Relaxed point defects in ZrNiBi (F-43m)

Each is one defect in a periodic cell, named by the atoms that it adds and removes. Nearby atoms may have rearranged, and its site needn't be the most stable one. Unless it was free, the lattice is the bulk crystal's, which may come from another functional.

One Zr vacancy (Bi16Ni16Zr15), relaxed in r2SCAN:
47
Lattice="-6.2404 6.2404 -6.2404 6.2404 6.2404 -6.2404 6.2404 -6.2404 -6.2404" pbc="T T T"
Bi 6.24 3.12 -12.481
Bi 3.12 6.24 -12.481
Zr 3.132 3.132 -12.442
Ni 7.844 1.528 -10.953
Ni 1.528 7.844 -10.953
Ni 4.713 4.713 -10.877
Ni 1.646 1.646 -10.835
Bi 0 0 -9.522
Bi 6.24 0 -9.361
Zr 6.279 3.109 -9.372
Bi 0 6.24 -9.361
Zr 3.109 6.279 -9.372
Zr 3.132 0.039 -9.349
Zr 9.349 -0.039 -9.349
Zr 0.039 3.132 -9.349
Bi 3.166 3.166 -9.315
Zr -0.039 9.349 -9.349
Ni 7.768 -1.604 -7.768
Ni 1.528 -1.528 -7.844
Ni -1.528 1.528 -7.844
Ni 4.713 1.604 -7.768
Ni 1.604 4.713 -7.768
Ni -1.604 7.768 -7.768
Zr 3.109 -3.109 -6.279
Zr -3.109 3.109 -6.279
Bi 6.24 -3.281 -6.24
Zr 0 0 -6.24
Bi 3.12 0 -6.24
Zr 6.24 0 -6.24
Bi 0 3.12 -6.24
Zr 3.109 3.109 -6.201
Bi 6.24 3.281 -6.24
Bi -3.281 6.24 -6.24
Zr 0 6.24 -6.24
Bi 3.281 6.24 -6.24
Ni 4.713 -1.604 -4.713
Ni -1.604 4.713 -4.713
Ni 1.528 1.528 -4.637
Ni 4.594 4.594 -4.594
Bi 3.166 -3.166 -3.166
Bi -3.166 3.166 -3.166
Zr 3.132 -0.039 -3.132
Zr -0.039 3.132 -3.132
Bi 3.074 3.074 -3.074
Bi 0 0 -2.959
Ni 1.646 -1.646 -1.646
Ni -1.646 1.646 -1.646
